Relaxed structures: I4/mmm Sr4As2O(001) on I4/mmm Sr4P2O(001)

1 cell of Sr4As2O(001) on 1 of Sr4P2O(001), with [100] along [010]; the film is strained by −0.9% and −0.9% in the plane and +0.6% along its normal. The learned potential PET-MAD placed the film on the substrate, for up to three pairs of terminations. DFT then relaxed up to 6 Å on each side of the interface, with the rest of the substrate held and the rest of the film rigid, and the same atoms of each slab alone.

The interface (6 As, 6 O, 6 P and 24 Sr atoms), relaxed in r2SCAN+rVV10:
42
Lattice="4.796 0 0 0 4.796 0 0 0 60.48" pbc="T T F"
Sr 0.003 0.01 7.268
P 2.391 2.393 7.834
O 4.795 4.795 9.86
Sr 2.397 0 9.977
Sr 4.793 2.398 9.98
P 2.398 2.398 12.188
Sr 0 0 12.824
Sr 2.398 2.398 15.216
P 0 0 15.852
Sr 2.398 0 18.007
Sr 0 2.398 18.007
O 2.398 2.398 18.007
P 0 0 20.162
Sr 2.398 2.398 20.798
Sr 0 0 23.19
P 2.398 2.398 23.826
Sr 2.398 0 25.979
Sr 4.795 2.397 25.979
O 0 4.795 25.983
P 2.397 2.397 28.136
Sr 0.002 4.795 28.743
Sr 2.399 2.397 31.194
As 0 4.794 31.825
Sr 0 2.397 34.045
Sr 2.397 4.794 34.05
O 2.398 2.396 34.056
As 0 4.794 36.269
Sr 2.398 2.396 36.875
Sr 0 4.794 39.391
As 2.398 2.396 39.996
Sr 4.795 2.396 42.231
O 0 4.794 42.232
Sr 2.398 4.794 42.232
As 2.398 2.396 44.467
Sr 0 4.794 45.073
Sr 2.398 2.396 47.589
As 0 4.794 48.194
Sr 4.794 2.397 50.469
Sr 2.392 4.794 50.466
O 2.397 2.395 50.601
As 4.792 4.79 52.677
Sr 2.398 2.403 53.216

The strained slab of I4/mmm Sr4As2O(001) alone (6 As, 3 O and 12 Sr atoms), relaxed in r2SCAN+rVV10:
21
Lattice="4.796 0 0 0 4.796 0 0 0 35.84" pbc="T T F"
Sr 2.397 2.398 6.956
As 4.795 4.795 7.469
O 2.397 2.397 9.543
Sr 4.795 2.397 9.678
Sr 2.397 4.795 9.68
As 4.795 4.794 11.956
Sr 2.398 2.396 12.562
Sr 0 4.794 15.078
As 2.397 2.396 15.684
Sr 4.795 2.396 17.918
O 0 4.794 17.919
Sr 2.398 4.794 17.92
As 2.397 2.396 20.155
Sr 0 4.794 20.76
Sr 2.398 2.396 23.276
As 4.795 4.794 23.882
Sr 4.794 2.398 26.156
Sr 2.392 4.795 26.154
O 2.397 2.395 26.289
As 4.792 4.79 28.365
Sr 2.397 2.403 28.904
